Relaxed structures: P63/mmc CrSb(10-10) on Pnma BaCu2Se2(100)

2 cells of CrSb(10-10) on 1 of BaCu2Se2(100), with [1-210] along [010]; the film is strained by +0.4% and −2.3% in the plane and +1.1% along its normal. The learned potential PET-MAD placed the film on the substrate, for up to three pairs of terminations. DFT then relaxed up to 6 Å on each side of the interface, with the rest of the substrate held and the rest of the film rigid, and the same atoms of each slab alone.

The interface (10 Ba, 16 Cr, 20 Cu, 16 Sb and 20 Se atoms), relaxed in r2SCAN+rVV10:
82
Lattice="4.1754 0 0 0 10.7516 0 0 0 50.4" pbc="T T F"
Se 3.13 4.969 6.597
Ba 1.041 7.089 7.43
Ba 3.131 2.05 7.707
Se 1.044 10.358 8.162
Cu 3.12 4.954 9.026
Cu 3.131 9.573 9.227
Se 1.044 3.571 9.729
Se 3.131 7.217 10.049
Cu 1.043 1.117 10.314
Cu 1.039 5.888 10.623
Se 3.13 0.394 11.328
Ba 1.044 8.845 12.138
Ba 3.131 3.469 12.302
Se 1.044 5.796 13.084
Cu 3.131 0.466 13.858
Cu 3.131 6.573 14.074
Se 1.044 1.822 14.392
Se 3.131 8.93 14.804
Cu 1.044 4.179 15.121
Cu 1.044 10.286 15.337
Se 3.131 4.955 16.112
Ba 1.044 7.282 16.894
Ba 3.131 1.906 17.057
Se 1.044 10.331 17.839
Cu 3.131 4.91 18.614
Cu 3.131 9.554 18.83
Se 1.044 3.554 19.147
Se 3.131 7.198 19.559
Cu 1.044 1.197 19.876
Cu 1.044 5.842 20.092
Se 3.131 0.42 20.867
Ba 1.044 8.845 21.649
Ba 3.131 3.469 21.812
Se 1.044 5.796 22.595
Cu 3.131 0.466 23.369
Cu 3.131 6.573 23.585
Se 1.044 1.822 23.902
Se 3.131 8.93 24.314
Cu 0.989 4.18 24.711
Cu 1.073 10.294 24.825
Se 3.053 4.953 25.766
Ba 0.914 7.332 26.393
Ba 3.247 1.862 26.605
Se 1.156 10.358 27.265
Cu 2.995 5.121 28.215
Cu 3.247 9.689 28.39
Se 2.253 7.556 29.195
Se 1.949 3.05 29.252
Cu 0.128 8.213 30.294
Cu 4.043 2.548 30.357
Sb 4.146 5.371 30.515
Sb 4.066 0.005 30.65
Cr 2.038 4.016 31.712
Cr 2.06 6.752 31.688
Cr 1.992 1.345 31.862
Cr 1.991 9.435 31.923
Sb 4.106 2.72 33.08
Sb 4.1 8.056 33.06
Sb 2.007 5.405 34.158
Sb 2.011 0.073 34.298
Cr 4.096 4.079 35.446
Cr 4.097 6.736 35.446
Cr 4.097 1.39 35.486
Cr 4.097 9.436 35.461
Sb 2.01 2.727 36.654
Sb 2.01 8.103 36.654
Sb 4.098 0.039 37.867
Sb 4.098 5.415 37.867
Cr 2.01 1.383 39.081
Cr 2.01 4.071 39.081
Cr 2.01 6.759 39.081
Cr 2.01 9.447 39.081
Sb 4.098 2.727 40.295
Sb 4.098 8.103 40.295
Sb 2.01 0.039 41.509
Sb 2.01 5.415 41.509
Cr 4.098 1.383 42.723
Cr 4.098 4.071 42.723
Cr 4.098 6.759 42.723
Cr 4.098 9.447 42.723
Sb 2.01 2.727 43.937
Sb 2.01 8.103 43.937

The slab of Pnma BaCu2Se2(100) alone (10 Ba, 20 Cu and 20 Se atoms), relaxed in r2SCAN+rVV10:
50
Lattice="4.1754 0 0 0 10.7516 0 0 0 35.84" pbc="T T F"
Se 3.13 4.969 6.598
Ba 1.041 7.089 7.432
Ba 3.131 2.05 7.709
Se 1.044 10.358 8.164
Cu 3.12 4.954 9.027
Cu 3.131 9.573 9.229
Se 1.044 3.571 9.731
Se 3.131 7.217 10.051
Cu 1.043 1.117 10.316
Cu 1.039 5.888 10.625
Se 3.13 0.394 11.329
Ba 1.044 8.845 12.14
Ba 3.131 3.469 12.303
Se 1.044 5.796 13.085
Cu 3.131 0.466 13.86
Cu 3.131 6.573 14.076
Se 1.044 1.822 14.393
Se 3.131 8.93 14.805
Cu 1.044 4.179 15.123
Cu 1.044 10.286 15.339
Se 3.131 4.955 16.113
Ba 1.044 7.282 16.895
Ba 3.131 1.906 17.059
Se 1.044 10.331 17.841
Cu 3.131 4.91 18.615
Cu 3.131 9.554 18.831
Se 1.044 3.554 19.149
Se 3.131 7.198 19.561
Cu 1.044 1.197 19.878
Cu 1.044 5.842 20.094
Se 3.131 0.42 20.869
Ba 1.044 8.845 21.651
Ba 3.131 3.469 21.814
Se 1.044 5.796 22.596
Cu 3.131 0.466 23.371
Cu 3.131 6.573 23.587
Se 1.044 1.822 23.904
Se 3.131 8.93 24.316
Cu 1.043 4.164 24.607
Cu 1.043 10.271 24.854
Se 3.131 4.934 25.563
Ba 1.043 7.198 26.385
Ba 3.13 1.937 26.514
Se 1.043 10.231 27.515
Cu 3.131 4.85 28.117
Cu 3.131 9.264 28.174
Se 1.043 3.571 28.66
Cu 1.041 1.318 28.871
Se 3.127 7.1 29.146
Cu 1.039 5.945 29.247

The strained slab of P63/mmc CrSb(10-10) alone (16 Cr and 16 Sb atoms), relaxed in r2SCAN+rVV10:
32
Lattice="4.1754 0 0 0 10.7516 0 0 0 26.88" pbc="T T F"
Sb 0.058 0.07 6.879
Sb 0.058 5.446 6.879
Cr 2.146 1.399 8.04
Cr 2.146 4.118 8.04
Cr 2.146 6.774 8.04
Cr 2.146 9.493 8.04
Sb 0.058 2.758 9.184
Sb 0.058 8.134 9.184
Sb 2.146 0.07 10.455
Sb 2.146 5.446 10.455
Cr 0.058 1.417 11.641
Cr 0.058 4.099 11.641
Cr 0.058 6.793 11.641
Cr 0.058 9.475 11.641
Sb 2.146 2.758 12.833
Sb 2.146 8.134 12.833
Sb 0.058 0.07 14.047
Sb 0.058 5.446 14.047
Cr 2.146 1.414 15.261
Cr 2.146 4.102 15.261
Cr 2.146 6.79 15.261
Cr 2.146 9.478 15.261
Sb 0.058 2.758 16.475
Sb 0.058 8.134 16.475
Sb 2.146 0.07 17.689
Sb 2.146 5.446 17.689
Cr 0.058 1.414 18.903
Cr 0.058 4.102 18.903
Cr 0.058 6.79 18.903
Cr 0.058 9.478 18.903
Sb 2.146 2.758 20.116
Sb 2.146 8.134 20.116

The interface (10 Ba, 16 Cr, 20 Cu, 16 Sb and 20 Se atoms), relaxed in r2SCAN+rVV10:
82
Lattice="4.1754 0 0 0 10.7516 0 0 0 51.2" pbc="T T F"
Cu 3.131 0.571 6.618
Se 1.043 1.733 6.712
Cu 3.126 6.702 6.999
Se 3.131 8.948 7.18
Cu 1.044 3.889 7.68
Cu 1.043 10.225 7.769
Se 3.131 4.876 8.35
Ba 1.04 7.314 9.383
Ba 3.131 1.835 9.51
Se 1.044 10.33 10.29
Cu 3.128 4.884 11.029
Cu 3.131 9.554 11.234
Se 1.044 3.554 11.552
Se 3.131 7.198 11.964
Cu 1.044 1.197 12.281
Cu 1.044 5.842 12.497
Se 3.131 0.42 13.272
Ba 1.044 8.845 14.054
Ba 3.131 3.469 14.217
Se 1.044 5.796 14.999
Cu 3.131 0.466 15.774
Cu 3.131 6.573 15.99
Se 1.044 1.822 16.307
Se 3.131 8.93 16.719
Cu 1.044 4.179 17.037
Cu 1.044 10.286 17.253
Se 3.131 4.955 18.027
Ba 1.044 7.282 18.809
Ba 3.131 1.906 18.973
Se 1.044 10.331 19.755
Cu 3.131 4.91 20.529
Cu 3.131 9.554 20.745
Se 1.044 3.554 21.062
Se 3.131 7.198 21.475
Cu 1.044 1.197 21.792
Cu 1.044 5.842 22.008
Se 3.131 0.42 22.782
Ba 1.044 8.845 23.564
Ba 3.13 3.513 23.771
Se 1.043 5.852 24.514
Cu 3.131 0.452 25.231
Cu 3.131 6.546 25.663
Se 1.044 1.843 25.848
Se 3.13 8.968 26.425
Cu 1.042 10.242 26.432
Cu 1.043 4.301 26.629
Se 3.131 4.989 27.618
Ba 3.131 1.796 28.425
Ba 1.043 7.327 28.627
Se 1.043 0.203 30.188
Sb 3.13 8.159 31.265
Sb 3.13 3.249 31.378
Cr 1.042 1.655 32.301
Cr 1.042 9.669 32.324
Cr 1.042 6.99 32.542
Cr 1.042 4.389 32.559
Sb 3.13 0.301 33.579
Sb 3.13 5.704 33.684
Sb 1.042 2.914 34.836
Sb 1.042 8.461 34.853
Cr 3.13 1.63 36.056
Cr 3.13 4.317 36.057
Cr 3.13 7.057 36.063
Cr 3.13 9.742 36.062
Sb 1.042 0.313 37.256
Sb 1.042 5.689 37.256
Sb 3.13 3.001 38.47
Sb 3.13 8.377 38.47
Cr 1.042 1.657 39.684
Cr 1.042 4.345 39.684
Cr 1.042 7.033 39.684
Cr 1.042 9.721 39.684
Sb 3.13 0.313 40.898
Sb 3.13 5.689 40.898
Sb 1.042 3.001 42.112
Sb 1.042 8.377 42.112
Cr 3.13 1.657 43.326
Cr 3.13 4.345 43.326
Cr 3.13 7.033 43.326
Cr 3.13 9.721 43.326
Sb 1.042 0.313 44.54
Sb 1.042 5.689 44.54

The slab of Pnma BaCu2Se2(100) alone (10 Ba, 20 Cu and 20 Se atoms), relaxed in r2SCAN+rVV10:
50
Lattice="4.1754 0 0 0 10.7516 0 0 0 35.84" pbc="T T F"
Cu 3.131 0.571 6.594
Se 1.043 1.733 6.688
Cu 3.126 6.702 6.974
Se 3.131 8.948 7.155
Cu 1.044 3.889 7.655
Cu 1.043 10.225 7.745
Se 3.131 4.876 8.326
Ba 1.04 7.314 9.358
Ba 3.131 1.835 9.485
Se 1.044 10.33 10.266
Cu 3.128 4.884 11.004
Cu 3.131 9.554 11.21
Se 1.044 3.554 11.527
Se 3.131 7.198 11.939
Cu 1.044 1.197 12.257
Cu 1.044 5.842 12.473
Se 3.131 0.42 13.247
Ba 1.044 8.845 14.029
Ba 3.131 3.469 14.193
Se 1.044 5.796 14.975
Cu 3.131 0.466 15.749
Cu 3.131 6.573 15.965
Se 1.044 1.822 16.282
Se 3.131 8.93 16.695
Cu 1.044 4.179 17.012
Cu 1.044 10.286 17.228
Se 3.131 4.955 18.003
Ba 1.044 7.282 18.785
Ba 3.131 1.906 18.948
Se 1.044 10.331 19.73
Cu 3.131 4.91 20.505
Cu 3.131 9.554 20.721
Se 1.044 3.554 21.038
Se 3.131 7.198 21.45
Cu 1.044 1.197 21.767
Cu 1.044 5.842 21.983
Se 3.131 0.42 22.758
Ba 1.044 8.845 23.54
Ba 3.132 3.479 23.697
Se 1.045 5.791 24.516
Cu 3.133 0.488 25.249
Cu 3.133 6.451 25.575
Se 1.045 1.869 25.769
Se 3.132 8.931 26.118
Cu 1.045 4.208 26.648
Cu 1.045 10.377 26.793
Se 3.133 4.986 27.714
Ba 1.045 7.45 28.134
Ba 3.133 1.741 28.402
Se 1.045 10.371 29.224

The interface (10 Ba, 16 Cr, 20 Cu, 16 Sb and 20 Se atoms), relaxed in r2SCAN+rVV10:
82
Lattice="4.1754 0 0 0 10.7516 0 0 0 51.84" pbc="T T F"
Ba 3.128 3.75 6.691
Se 1.042 5.989 6.986
Cu 3.128 7.029 7.481
Cu 3.134 0.567 8.182
Se 1.043 1.842 8.237
Se 3.13 9.015 8.741
Cu 1.041 4.359 9.023
Cu 1.045 10.213 9.306
Se 3.13 4.92 10.093
Ba 1.041 7.297 10.763
Ba 3.131 1.909 11.132
Se 1.044 10.331 11.796
Cu 3.131 4.91 12.57
Cu 3.131 9.554 12.786
Se 1.044 3.554 13.104
Se 3.131 7.198 13.516
Cu 1.044 1.197 13.833
Cu 1.044 5.842 14.049
Se 3.131 0.42 14.824
Ba 1.044 8.845 15.606
Ba 3.131 3.469 15.769
Se 1.044 5.796 16.551
Cu 3.131 0.466 17.326
Cu 3.131 6.573 17.542
Se 1.044 1.822 17.859
Se 3.131 8.93 18.271
Cu 1.044 4.179 18.588
Cu 1.044 10.286 18.804
Se 3.131 4.955 19.579
Ba 1.044 7.282 20.361
Ba 3.131 1.906 20.524
Se 1.044 10.331 21.306
Cu 3.131 4.91 22.081
Cu 3.131 9.554 22.297
Se 1.044 3.554 22.614
Se 3.131 7.198 23.026
Cu 1.044 1.197 23.344
Cu 1.044 5.842 23.56
Se 3.132 0.422 24.298
Ba 1.044 8.856 25.019
Ba 3.131 3.443 25.36
Se 1.043 5.818 26.084
Cu 3.133 0.504 26.816
Cu 3.131 6.556 27.003
Se 1.045 1.725 27.334
Se 3.131 8.9 27.769
Cu 1.043 10.194 27.949
Cu 1.041 3.707 28.591
Se 3.129 4.744 29.038
Ba 1.042 7.203 29.675
Sb 3.124 9.707 31.645
Sb 3.124 4.459 31.787
Cr 1.036 0.299 32.85
Cr 1.036 3.028 32.869
Cr 1.036 5.779 32.953
Cr 1.036 8.423 32.966
Sb 3.124 1.669 34.065
Sb 3.124 7.113 34.133
Sb 1.036 4.398 35.343
Sb 1.036 9.819 35.353
Cr 3.123 0.383 36.543
Cr 3.123 3.047 36.523
Cr 3.123 5.746 36.548
Cr 3.123 8.443 36.552
Sb 1.036 1.721 37.735
Sb 1.036 7.097 37.735
Sb 3.123 4.409 38.949
Sb 3.123 9.785 38.949
Cr 1.036 0.378 40.163
Cr 1.036 3.065 40.163
Cr 1.036 5.753 40.163
Cr 1.036 8.441 40.163
Sb 3.123 1.721 41.377
Sb 3.123 7.097 41.377
Sb 1.036 4.409 42.591
Sb 1.036 9.785 42.591
Cr 3.123 0.378 43.804
Cr 3.123 3.065 43.804
Cr 3.123 5.753 43.804
Cr 3.123 8.441 43.804
Sb 1.036 1.721 45.018
Sb 1.036 7.097 45.018

The slab of Pnma BaCu2Se2(100) alone (10 Ba, 20 Cu and 20 Se atoms), relaxed in r2SCAN+rVV10:
50
Lattice="4.1754 0 0 0 10.7516 0 0 0 35.84" pbc="T T F"
Ba 3.128 3.75 6.547
Se 1.042 5.989 6.842
Cu 3.128 7.029 7.337
Cu 3.134 0.567 8.038
Se 1.043 1.842 8.092
Se 3.13 9.015 8.597
Cu 1.041 4.359 8.878
Cu 1.045 10.213 9.162
Se 3.13 4.92 9.949
Ba 1.041 7.297 10.618
Ba 3.131 1.909 10.987
Se 1.044 10.331 11.651
Cu 3.131 4.91 12.426
Cu 3.131 9.554 12.642
Se 1.044 3.554 12.959
Se 3.131 7.198 13.371
Cu 1.044 1.197 13.689
Cu 1.044 5.842 13.905
Se 3.131 0.42 14.679
Ba 1.044 8.845 15.461
Ba 3.131 3.469 15.625
Se 1.044 5.796 16.407
Cu 3.131 0.466 17.181
Cu 3.131 6.573 17.397
Se 1.044 1.822 17.715
Se 3.131 8.93 18.127
Cu 1.044 4.179 18.444
Cu 1.044 10.286 18.66
Se 3.131 4.955 19.435
Ba 1.044 7.282 20.217
Ba 3.131 1.906 20.38
Se 1.044 10.331 21.162
Cu 3.131 4.91 21.937
Cu 3.131 9.554 22.153
Se 1.044 3.554 22.47
Se 3.131 7.198 22.882
Cu 1.044 1.197 23.199
Cu 1.044 5.842 23.415
Se 3.131 0.412 24.167
Ba 1.044 8.844 24.86
Ba 3.131 3.44 25.249
Se 1.044 5.852 25.897
Cu 3.131 0.484 26.672
Cu 3.131 6.403 26.951
Se 1.044 1.692 27.227
Se 3.131 8.885 27.778
Cu 1.044 10.151 27.775
Cu 1.043 3.677 28.501
Se 3.131 4.7 28.96
Ba 1.043 6.94 29.277
